Relaxed structures from a DFT study of Co on Ru's site at the basal ⟨a⟩ edge dislocation in Ru (P63/mmc)

They can include metastable forms and reference structures, such as a clean host or a free molecule. Learned potentials proposed many of the starting structures, and made any amorphous part.

The defect in the dipole's cell (CoRu743), relaxed in PBEsol with the first 494 atoms held:
744
Lattice="41.8698 0 0 0.0729 25.5336 2.3305 0 0 9.3219" pbc="T T T"
Ru 9.901 5.577 0.554
Ru 4.471 1.298 0.74
Ru 15.733 1.311 0.733
Ru 7.262 1.406 0.698
Ru 10.095 1.443 0.69
Ru 12.938 1.419 0.696
Ru 4.173 5.471 0.749
Ru 16.022 5.474 0.738
Ru 7.103 5.578 0.681
Ru 13.245 5.621 0.669
Ru 24.102 0.865 0.804
Ru 21.319 1.009 0.784
Ru 40.768 1.008 0.784
Ru 1.676 1.15 0.764
Ru 18.534 1.159 0.763
Ru 29.698 4.915 0.788
Ru 32.416 4.92 0.789
Ru 26.981 4.971 0.786
Ru 35.134 4.976 0.785
Ru 24.264 5.072 0.781
Ru 37.849 5.077 0.781
Ru 21.541 5.201 0.775
Ru 40.57 5.202 0.775
Ru 1.43 5.335 0.768
Ru 18.815 5.339 0.767
Ru 8.628 3.496 1.405
Ru 11.547 3.532 1.365
Ru 0.19 3.17 1.537
Ru 20.036 3.173 1.536
Ru 2.963 3.311 1.514
Ru 17.249 3.324 1.504
Ru 5.788 3.47 1.456
Ru 14.428 3.473 1.461
Ru 25.691 7.139 1.548
Ru 28.376 7.061 1.546
Ru 36.436 7.144 1.549
Ru 23.187 11.537 1.545
Ru 28.304 2.821 1.577
Ru 31.051 2.791 1.58
Ru 33.801 2.825 1.576
Ru 25.554 2.906 1.566
Ru 36.548 2.911 1.566
Ru 22.799 3.031 1.552
Ru 39.3 3.033 1.553
Ru 23.013 7.254 1.551
Ru 39.115 7.257 1.551
Ru 20.35 7.39 1.56
Ru 41.782 7.389 1.557
Ru 2.553 7.53 1.575
Ru 17.712 7.539 1.58
Ru 5.15 7.698 1.622
Ru 15.136 7.723 1.636
Ru 20.576 11.691 1.563
Ru 41.578 11.687 1.561
Ru 2.316 11.837 1.58
Ru 17.971 11.848 1.583
Ru 4.92 11.984 1.602
Ru 15.368 11.998 1.605
Ru 7.533 12.089 1.621
Ru 10.146 12.115 1.636
Ru 12.755 12.094 1.623
Ru 20.738 16.004 1.55
Ru 2.19 16.139 1.56
Ru 18.112 16.15 1.561
Ru 4.835 16.262 1.568
Ru 7.493 16.35 1.574
Ru 15.468 16.273 1.569
Ru 10.153 16.38 1.577
Ru 12.812 16.356 1.575
Ru 7.663 7.888 1.708
Ru 12.62 7.874 1.74
Ru 10.159 7.818 1.769
Ru 11.422 5.6 2.842
Ru 8.68 5.588 2.918
Ru 8.665 1.425 3.028
Ru 11.523 1.447 3.008
Ru 14.332 1.374 3.049
Ru 5.598 5.536 3.048
Ru 25.491 0.802 3.143
Ru 22.711 0.936 3.125
Ru 39.378 0.937 3.123
Ru 0.287 1.079 3.105
Ru 19.927 1.083 3.104
Ru 3.072 1.224 3.084
Ru 17.135 1.235 3.081
Ru 5.876 1.366 3.051
Ru 28.34 4.937 3.118
Ru 31.057 4.91 3.119
Ru 33.775 4.941 3.117
Ru 25.622 5.018 3.114
Ru 36.492 5.023 3.114
Ru 22.904 5.135 3.109
Ru 39.209 5.138 3.109
Ru 0.062 5.268 3.103
Ru 20.179 5.269 3.102
Ru 2.804 5.402 3.094
Ru 17.424 5.408 3.087
Ru 14.637 5.551 3.055
Ru 23.11 9.389 3.096
Ru 20.483 9.535 3.108
Ru 41.662 9.532 3.106
Ru 2.405 9.682 3.123
Ru 17.877 9.694 3.126
Ru 20.646 13.848 3.094
Ru 2.259 13.991 3.11
Ru 18.035 14.002 3.112
Ru 4.883 14.128 3.126
Ru 15.413 14.139 3.127
Ru 7.516 14.218 3.138
Ru 12.781 14.225 3.141
Ru 10.149 14.255 3.145
Ru 20.871 18.149 3.099
Ru 2.106 18.274 3.105
Ru 18.208 18.285 3.106
Ru 4.784 18.389 3.108
Ru 15.529 18.399 3.109
Ru 7.47 18.469 3.11
Ru 10.157 18.503 3.111
Ru 12.845 18.476 3.11
Ru 21.185 22.365 3.122
Ru 1.918 22.499 3.104
Ru 18.419 22.509 3.104
Ru 4.67 22.621 3.091
Ru 15.664 22.633 3.09
Ru 7.418 22.709 3.08
Ru 10.166 22.745 3.076
Ru 12.916 22.717 3.08
Ru 4.992 9.849 3.151
Ru 15.295 9.866 3.158
Ru 7.577 9.971 3.202
Ru 10.145 9.992 3.228
Ru 12.716 9.982 3.209
Ru 10.095 3.496 3.707
Ru 12.965 3.523 3.729
Ru 4.374 3.387 3.818
Ru 15.847 3.402 3.819
Ru 7.219 3.535 3.766
Ru 6.004 24.78 3.836
Ru 14.339 24.794 3.835
Ru 8.776 24.852 3.818
Ru 11.563 24.857 3.816
Ru 29.679 2.797 3.911
Ru 32.426 2.8 3.909
Ru 26.929 2.857 3.902
Ru 35.174 2.863 3.902
Ru 24.178 2.965 3.89
Ru 37.924 2.969 3.89
Ru 21.42 3.101 3.875
Ru 40.679 3.101 3.876
Ru 1.574 3.241 3.858
Ru 18.645 3.248 3.851
Ru 29.719 7.038 3.877
Ru 27.032 7.095 3.877
Ru 35.094 7.098 3.878
Ru 24.351 7.192 3.88
Ru 37.776 7.198 3.88
Ru 21.679 7.32 3.885
Ru 40.451 7.322 3.884
Ru 1.236 7.458 3.894
Ru 19.028 7.463 3.896
Ru 3.858 7.61 3.922
Ru 16.419 7.627 3.931
Ru 21.881 11.614 3.884
Ru 1.012 11.762 3.901
Ru 19.273 11.769 3.903
Ru 3.618 11.914 3.922
Ru 16.671 11.926 3.925
Ru 6.225 12.043 3.942
Ru 14.065 12.057 3.946
Ru 19.427 16.079 3.886
Ru 3.511 16.205 3.895
Ru 16.792 16.215 3.895
Ru 6.163 16.311 3.901
Ru 14.141 16.321 3.902
Ru 8.823 16.374 3.906
Ru 11.482 16.376 3.906
Ru 19.677 20.339 3.882
Ru 3.369 20.455 3.876
Ru 16.955 20.466 3.876
Ru 6.086 20.557 3.871
Ru 8.803 20.618 3.868
Ru 11.521 20.618 3.868
Ru 14.239 20.567 3.871
Ru 22.684 24.381 3.895
Ru 0.451 24.524 3.873
Ru 19.899 24.53 3.872
Ru 3.228 24.663 3.855
Ru 17.116 24.674 3.852
Ru 6.408 7.809 3.983
Ru 13.884 7.835 4.021
Ru 8.841 12.116 3.961
Ru 11.449 12.112 3.962
Ru 8.9 7.882 4.086
Ru 11.399 7.853 4.086
Ru 10.269 5.571 5.209
Ru 13.051 5.58 5.301
Ru 21.319 1.009 5.445
Ru 40.768 1.008 5.445
Ru 1.677 1.151 5.426
Ru 18.533 1.158 5.423
Ru 4.471 1.296 5.399
Ru 15.732 1.314 5.398
Ru 7.263 1.408 5.362
Ru 10.099 1.441 5.35
Ru 12.938 1.415 5.354
Ru 29.699 4.918 5.45
Ru 32.417 4.917 5.449
Ru 26.981 4.971 5.446
Ru 35.133 4.976 5.447
Ru 24.264 5.072 5.442
Ru 37.85 5.078 5.442
Ru 21.542 5.2 5.436
Ru 40.57 5.203 5.437
Ru 1.424 5.335 5.429
Ru 18.805 5.34 5.428
Ru 4.2 5.466 5.408
Ru 16.055 5.485 5.403
Ru 6.974 5.611 5.356
Ru 24.429 9.324 5.422
Ru 21.794 9.461 5.431
Ru 40.349 9.462 5.431
Ru 1.101 9.605 5.444
Ru 19.177 9.613 5.447
Ru 21.949 13.77 5.415
Ru 0.951 13.918 5.433
Ru 19.341 13.926 5.434
Ru 3.57 14.062 5.449
Ru 19.542 18.219 5.433
Ru 3.444 18.335 5.437
Ru 16.87 18.346 5.438
Ru 6.126 18.435 5.439
Ru 14.188 18.442 5.44
Ru 8.813 18.493 5.441
Ru 11.502 18.498 5.441
Ru 0.54 22.431 5.442
Ru 19.799 22.439 5.442
Ru 3.295 22.563 5.428
Ru 17.041 22.574 5.428
Ru 6.044 22.671 5.416
Ru 8.793 22.734 5.408
Ru 11.54 22.739 5.406
Ru 14.29 22.681 5.415
Ru 24.102 0.865 5.465
Ru 3.703 9.761 5.466
Ru 16.585 9.782 5.469
Ru 6.28 9.925 5.505
Ru 14.003 9.938 5.516
Ru 16.725 14.076 5.45
Ru 6.198 14.183 5.463
Ru 8.833 14.246 5.474
Ru 14.098 14.19 5.466
Ru 11.465 14.251 5.474
Ru 22.573 22.291 5.466
Ru 8.864 9.995 5.552
Ru 11.425 9.997 5.553
Ru 8.654 3.524 6.037
Ru 5.778 3.46 6.131
Ru 11.563 3.492 6.06
Ru 14.411 3.491 6.104
Ru 10.173 24.868 6.145
Ru 28.303 2.821 6.237
Ru 31.052 2.791 6.241
Ru 33.8 2.825 6.238
Ru 25.555 2.905 6.227
Ru 36.549 2.911 6.227
Ru 22.8 3.03 6.213
Ru 39.301 3.033 6.214
Ru 0.189 3.17 6.199
Ru 20.034 3.174 6.195
Ru 2.968 3.313 6.171
Ru 17.253 3.323 6.17
Ru 25.691 7.139 6.209
Ru 28.375 7.061 6.207
Ru 36.436 7.144 6.209
Ru 23.013 7.254 6.212
Ru 39.115 7.258 6.212
Ru 20.35 7.39 6.219
Ru 41.782 7.389 6.219
Ru 2.556 7.528 6.234
Ru 17.717 7.541 6.242
Ru 23.187 11.538 6.206
Ru 20.576 11.691 6.224
Ru 41.578 11.687 6.222
Ru 2.316 11.837 6.241
Ru 17.971 11.849 6.244
Ru 20.739 16.005 6.21
Ru 2.19 16.139 6.221
Ru 18.112 16.15 6.222
Ru 4.835 16.262 6.229
Ru 7.493 16.349 6.235
Ru 15.468 16.273 6.23
Ru 10.152 16.38 6.238
Ru 12.812 16.356 6.235
Ru 21.04 20.27 6.215
Ru 2.01 20.394 6.209
Ru 18.316 20.404 6.209
Ru 4.727 20.509 6.204
Ru 15.597 20.52 6.204
Ru 7.445 20.594 6.2
Ru 10.162 20.626 6.198
Ru 12.879 20.6 6.2
Ru 21.291 24.456 6.213
Ru 40.931 24.453 6.213
Ru 1.84 24.595 6.194
Ru 18.507 24.604 6.193
Ru 4.617 24.726 6.174
Ru 15.727 24.736 6.174
Ru 7.388 24.823 6.159
Ru 12.949 24.831 6.153
Ru 5.148 7.696 6.282
Ru 15.139 7.734 6.302
Ru 4.92 11.984 6.263
Ru 15.369 11.998 6.266
Ru 7.533 12.088 6.28
Ru 10.145 12.115 6.297
Ru 12.755 12.094 6.286
Ru 10.139 7.82 6.431
Ru 7.669 7.877 6.381
Ru 12.633 7.89 6.387
Ru 8.727 5.606 7.514
Ru 11.46 5.591 7.553
Ru 3.073 1.223 7.745
Ru 17.135 1.237 7.741
Ru 5.872 1.363 7.715
Ru 8.673 1.441 7.674
Ru 11.529 1.432 7.689
Ru 14.325 1.382 7.705
Ru 5.578 5.539 7.727
Ru 14.614 5.551 7.693
Ru 7.418 22.709 7.742
Ru 10.167 22.744 7.737
Ru 12.915 22.716 7.74
Ru 25.493 0.8 7.807
Ru 22.712 0.935 7.785
Ru 39.378 0.937 7.785
Ru 0.286 1.079 7.766
Ru 19.926 1.083 7.765
Ru 28.34 4.937 7.779
Ru 31.057 4.91 7.78
Ru 33.775 4.941 7.779
Ru 25.622 5.018 7.775
Ru 36.492 5.023 7.775
Ru 22.904 5.135 7.77
Ru 39.209 5.138 7.77
Ru 0.06 5.268 7.764
Ru 20.178 5.269 7.763
Ru 2.807 5.401 7.752
Ru 17.427 5.41 7.752
Ru 23.109 9.389 7.757
Ru 20.483 9.535 7.768
Ru 41.662 9.532 7.768
Ru 2.405 9.682 7.783
Ru 17.878 9.694 7.788
Ru 4.992 9.846 7.812
Ru 15.296 9.871 7.82
Ru 20.646 13.849 7.755
Ru 2.259 13.991 7.771
Ru 18.035 14.002 7.772
Ru 4.883 14.127 7.786
Ru 15.413 14.14 7.789
Ru 7.516 14.219 7.8
Ru 12.781 14.225 7.801
Ru 10.149 14.255 7.806
Ru 20.871 18.149 7.758
Ru 2.105 18.275 7.767
Ru 18.207 18.285 7.767
Ru 4.785 18.389 7.769
Ru 15.53 18.399 7.77
Ru 7.469 18.47 7.771
Ru 10.158 18.503 7.772
Ru 12.845 18.476 7.771
Ru 21.182 22.366 7.782
Ru 1.919 22.499 7.765
Ru 18.419 22.508 7.765
Ru 4.671 22.622 7.751
Ru 15.664 22.633 7.752
Ru 7.572 9.978 7.861
Ru 10.147 9.992 7.889
Ru 12.711 9.979 7.872
Ru 7.233 3.523 8.403
Ru 10.09 3.501 8.373
Ru 12.978 3.547 8.415
Ru 21.419 3.101 8.536
Ru 40.678 3.101 8.538
Ru 1.576 3.241 8.517
Ru 18.647 3.249 8.515
Ru 4.365 3.387 8.488
Ru 15.836 3.402 8.469
Ru 29.719 7.039 8.538
Ru 27.032 7.094 8.539
Ru 35.094 7.1 8.539
Ru 24.351 7.193 8.541
Ru 37.776 7.197 8.541
Ru 21.679 7.32 8.545
Ru 40.451 7.322 8.545
Ru 21.881 11.613 8.545
Ru 19.428 16.078 8.547
Ru 19.678 20.338 8.543
Ru 3.37 20.455 8.537
Ru 16.956 20.466 8.537
Ru 6.086 20.557 8.532
Ru 8.803 20.615 8.529
Ru 11.521 20.622 8.529
Ru 14.238 20.566 8.532
Ru 0.45 24.524 8.534
Ru 19.899 24.531 8.533
Ru 3.229 24.663 8.515
Ru 17.116 24.675 8.513
Ru 6.003 24.781 8.498
Ru 8.778 24.85 8.479
Ru 14.338 24.793 8.495
Ru 11.565 24.858 8.479
Ru 29.678 2.797 8.571
Ru 32.425 2.8 8.572
Ru 26.929 2.857 8.563
Ru 35.175 2.863 8.563
Ru 24.178 2.964 8.551
Ru 37.923 2.969 8.551
Ru 1.237 7.458 8.554
Ru 19.03 7.463 8.559
Ru 3.858 7.607 8.583
Ru 16.42 7.631 8.595
Ru 1.012 11.762 8.562
Ru 19.273 11.769 8.564
Ru 3.618 11.912 8.583
Ru 16.671 11.928 8.587
Ru 6.224 12.047 8.604
Ru 8.841 12.112 8.62
Ru 11.449 12.118 8.625
Ru 14.064 12.053 8.607
Ru 3.511 16.204 8.556
Ru 16.792 16.216 8.557
Ru 6.163 16.312 8.562
Ru 14.141 16.32 8.564
Ru 8.823 16.373 8.567
Ru 11.483 16.377 8.567
Ru 22.684 24.38 8.554
Ru 6.411 7.811 8.66
Ru 13.888 7.837 8.66
Ru 8.905 7.877 8.739
Ru 11.405 7.865 8.753
Ru 24.429 9.323 10.083
Ru 21.794 9.461 10.093
Ru 40.349 9.461 10.092
Ru 1.102 9.605 10.105
Ru 19.177 9.613 10.107
Ru 3.701 9.763 10.126
Ru 16.581 9.779 10.133
Ru 21.949 13.771 10.076
Ru 0.951 13.918 10.094
Ru 19.341 13.926 10.095
Ru 3.57 14.063 10.11
Ru 16.725 14.075 10.112
Ru 6.198 14.181 10.124
Ru 8.833 14.248 10.134
Ru 11.465 14.249 10.136
Ru 14.098 14.192 10.126
Ru 19.542 18.219 10.095
Ru 3.444 18.335 10.098
Ru 16.87 18.346 10.099
Ru 6.126 18.434 10.101
Ru 14.188 18.444 10.101
Ru 8.813 18.495 10.102
Ru 11.502 18.497 10.102
Ru 22.571 22.291 10.124
Ru 0.54 22.431 10.102
Ru 19.8 22.439 10.104
Ru 3.295 22.563 10.089
Ru 17.041 22.575 10.089
Ru 6.044 22.671 10.077
Ru 8.793 22.735 10.068
Ru 11.541 22.739 10.069
Ru 14.289 22.68 10.076
Ru 6.283 9.923 10.167
Ru 14.004 9.938 10.177
Ru 8.863 10.001 10.21
Ru 11.424 9.991 10.218
Ru 4.617 24.724 10.837
Ru 15.725 24.739 10.833
Ru 7.392 24.823 10.816
Ru 12.953 24.833 10.817
Ru 10.167 24.869 10.807
Ru 21.041 20.27 10.877
Ru 2.01 20.394 10.87
Ru 18.316 20.404 10.87
Ru 4.728 20.509 10.865
Ru 15.597 20.52 10.865
Ru 7.445 20.593 10.861
Ru 10.162 20.626 10.859
Ru 12.88 20.6 10.861
Ru 21.292 24.456 10.874
Ru 40.932 24.453 10.874
Ru 1.84 24.595 10.855
Ru 18.506 24.604 10.854
Ru 26.882 0.744 0.817
Ru 29.665 0.666 0.831
Ru 32.434 0.676 0.831
Ru 35.215 0.752 0.814
Ru 37.991 0.872 0.801
Ru 31.08 15.523 1.449
Ru 31.063 7.03 1.548
Ru 33.752 7.064 1.548
Ru 28.438 11.308 1.523
Ru 31.072 11.273 1.521
Ru 33.707 11.313 1.527
Ru 25.808 11.397 1.533
Ru 36.338 11.411 1.538
Ru 38.961 11.546 1.549
Ru 28.514 15.555 1.463
Ru 33.632 15.552 1.479
Ru 25.93 15.672 1.507
Ru 36.212 15.706 1.524
Ru 23.347 15.848 1.533
Ru 38.804 15.858 1.542
Ru 41.424 16 1.553
Ru 28.592 17.645 2.94
Ru 31.088 17.677 2.901
Ru 28.464 13.439 3.042
Ru 31.074 13.411 3.036
Ru 33.533 17.651 2.951
Ru 26.088 17.811 3.038
Ru 36.602 0.809 3.14
Ru 28.409 9.18 3.086
Ru 31.069 9.154 3.084
Ru 33.729 9.184 3.088
Ru 25.752 9.266 3.09
Ru 36.386 9.274 3.092
Ru 39.03 9.396 3.098
Ru 33.69 13.44 3.051
Ru 25.854 13.545 3.058
Ru 36.296 13.561 3.066
Ru 23.251 13.691 3.076
Ru 38.9 13.701 3.084
Ru 41.51 13.846 3.098
Ru 36.058 17.856 3.066
Ru 23.506 17.998 3.08
Ru 38.656 18.008 3.094
Ru 41.305 18.142 3.102
Ru 23.965 22.219 3.146
Ru 38.261 22.225 3.142
Ru 41.035 22.362 3.117
Ru 28.275 0.698 3.16
Ru 31.046 0.661 3.164
Ru 33.827 0.705 3.152
Ru 26.797 22.048 3.192
Ru 29.674 22.03 3.233
Ru 35.465 22.083 3.165
Ru 32.573 21.965 3.252
Ru 29.791 15.533 3.785
Ru 32.358 15.527 3.792
Ru 27.221 15.607 3.818
Ru 34.934 15.623 3.843
Ru 32.407 7.043 3.879
Ru 27.122 11.348 3.858
Ru 29.756 11.281 3.851
Ru 32.389 11.29 3.853
Ru 35.024 11.356 3.864
Ru 24.496 11.465 3.87
Ru 37.65 11.478 3.874
Ru 40.269 11.617 3.886
Ru 24.638 15.761 3.854
Ru 37.51 15.782 3.865
Ru 22.046 15.927 3.873
Ru 40.114 15.93 3.879
Ru 0.87 16.07 3.888
Ru 34.291 19.926 3.935
Ru 25.154 20.055 3.914
Ru 37.04 20.074 3.908
Ru 22.414 20.2 3.89
Ru 39.802 20.198 3.889
Ru 0.652 20.328 3.882
Ru 28.287 24.124 3.94
Ru 33.95 24.121 3.932
Ru 25.486 24.228 3.914
Ru 36.754 24.246 3.91
Ru 39.545 24.384 3.89
Ru 28.179 19.976 3.975
Ru 31.132 24.057 3.972
Ru 30.945 19.929 4.091
Ru 32.284 17.65 5.244
Ru 27.354 17.715 5.316
Ru 29.861 17.672 5.256
Ru 27.079 9.216 5.418
Ru 29.739 9.159 5.415
Ru 32.399 9.162 5.416
Ru 35.058 9.225 5.42
Ru 37.71 9.332 5.425
Ru 29.771 13.419 5.369
Ru 32.381 13.419 5.375
Ru 27.157 13.479 5.38
Ru 34.991 13.499 5.392
Ru 24.553 13.617 5.398
Ru 37.597 13.628 5.406
Ru 40.205 13.773 5.422
Ru 34.78 17.76 5.373
Ru 24.814 17.921 5.393
Ru 37.342 17.936 5.41
Ru 22.195 18.075 5.422
Ru 39.978 18.075 5.428
Ru 0.769 18.209 5.436
Ru 26.887 0.741 5.484
Ru 29.66 0.666 5.493
Ru 32.441 0.672 5.489
Ru 35.212 0.752 5.479
Ru 37.992 0.873 5.461
Ru 28.213 22.045 5.55
Ru 34.045 22.022 5.512
Ru 25.365 22.138 5.494
Ru 36.863 22.157 5.491
Ru 39.653 22.294 5.456
Ru 31.129 21.956 5.612
Ru 28.506 15.549 6.128
Ru 31.075 15.53 6.113
Ru 31.064 7.034 6.208
Ru 33.751 7.063 6.209
Ru 28.439 11.306 6.183
Ru 31.072 11.278 6.181
Ru 33.707 11.315 6.189
Ru 25.808 11.401 6.194
Ru 36.338 11.413 6.199
Ru 38.961 11.546 6.211
Ru 33.637 15.572 6.15
Ru 25.933 15.681 6.167
Ru 36.214 15.702 6.184
Ru 23.346 15.847 6.196
Ru 38.808 15.857 6.204
Ru 41.424 16 6.214
Ru 23.773 20.128 6.231
Ru 38.437 20.133 6.226
Ru 41.161 20.262 6.216
Ru 24.081 24.306 6.233
Ru 38.153 24.314 6.23
Ru 32.872 19.89 6.329
Ru 26.617 20.01 6.254
Ru 35.629 20.018 6.26
Ru 29.711 24.06 6.3
Ru 32.547 24.088 6.274
Ru 26.88 24.171 6.262
Ru 35.353 24.177 6.255
Ru 29.384 19.908 6.372
Ru 28.603 17.658 7.624
Ru 31.049 17.672 7.578
Ru 28.409 9.181 7.746
Ru 31.068 9.152 7.746
Ru 33.729 9.185 7.748
Ru 28.462 13.44 7.706
Ru 31.076 13.407 7.697
Ru 25.852 13.539 7.717
Ru 33.684 13.452 7.713
Ru 36.294 13.557 7.728
Ru 23.251 13.693 7.738
Ru 38.899 13.702 7.745
Ru 33.521 17.667 7.695
Ru 26.091 17.821 7.69
Ru 36.049 17.851 7.72
Ru 23.509 18.002 7.743
Ru 28.271 0.695 7.815
Ru 31.054 0.659 7.822
Ru 33.823 0.706 7.817
Ru 36.602 0.809 7.799
Ru 25.752 9.265 7.75
Ru 36.386 9.274 7.753
Ru 39.03 9.396 7.759
Ru 41.51 13.846 7.759
Ru 38.659 18.007 7.753
Ru 41.305 18.142 7.765
Ru 35.451 22.083 7.85
Ru 23.965 22.216 7.808
Ru 38.267 22.227 7.796
Ru 41.033 22.362 7.78
Ru 29.693 21.927 7.929
Ru 32.604 21.985 7.871
Ru 26.78 22.08 7.852
Ru 29.794 15.529 8.442
Ru 32.407 7.039 8.539
Ru 27.122 11.344 8.519
Ru 29.755 11.287 8.511
Ru 32.389 11.285 8.514
Ru 35.023 11.359 8.523
Ru 24.495 11.466 8.531
Ru 37.65 11.477 8.536
Ru 40.269 11.617 8.547
Ru 32.346 15.538 8.473
Ru 27.215 15.596 8.478
Ru 34.925 15.626 8.499
Ru 24.643 15.766 8.513
Ru 37.508 15.783 8.527
Ru 22.045 15.927 8.535
Ru 40.112 15.929 8.541
Ru 0.87 16.07 8.549
Ru 0.652 20.328 8.543
Ru 27.946 19.918 8.648
Ru 34.176 19.964 8.629
Ru 25.185 20.065 8.567
Ru 37.066 20.068 8.562
Ru 22.402 20.2 8.552
Ru 39.795 20.198 8.551
Ru 28.304 24.089 8.611
Ru 31.132 24.072 8.608
Ru 33.948 24.112 8.606
Ru 25.482 24.233 8.581
Ru 36.756 24.244 8.571
Ru 39.545 24.385 8.552
Ru 31.424 19.863 8.743
Ru 29.867 17.639 9.912
Ru 29.771 13.409 10.031
Ru 32.38 13.417 10.034
Ru 27.157 13.483 10.043
Co 32.301 17.569 9.965
Ru 27.361 17.71 9.985
Ru 34.734 17.761 10.002
Ru 24.808 17.914 10.05
Ru 27.08 9.217 10.079
Ru 29.739 9.157 10.076
Ru 32.399 9.164 10.077
Ru 35.059 9.223 10.081
Ru 37.71 9.332 10.086
Ru 34.993 13.494 10.051
Ru 24.551 13.613 10.057
Ru 37.596 13.63 10.068
Ru 40.205 13.774 10.083
Ru 37.335 17.937 10.068
Ru 22.195 18.077 10.084
Ru 39.975 18.076 10.091
Ru 0.767 18.208 10.096
Ru 36.871 22.156 10.14
Ru 39.649 22.293 10.121
Ru 28.236 21.974 10.219
Ru 31.157 21.99 10.219
Ru 34.002 22.006 10.225
Ru 25.372 22.142 10.16
Ru 26.548 19.973 10.937
Ru 35.684 19.994 10.906
Ru 23.793 20.13 10.887
Ru 38.419 20.133 10.887
Ru 41.162 20.262 10.877
Ru 29.711 24.085 10.933
Ru 26.893 24.152 10.923
Ru 35.351 24.172 10.912
Ru 24.083 24.305 10.897
Ru 38.15 24.315 10.892
Ru 29.808 19.927 11.049
Ru 32.565 19.865 11.045
Ru 32.538 24.074 10.953
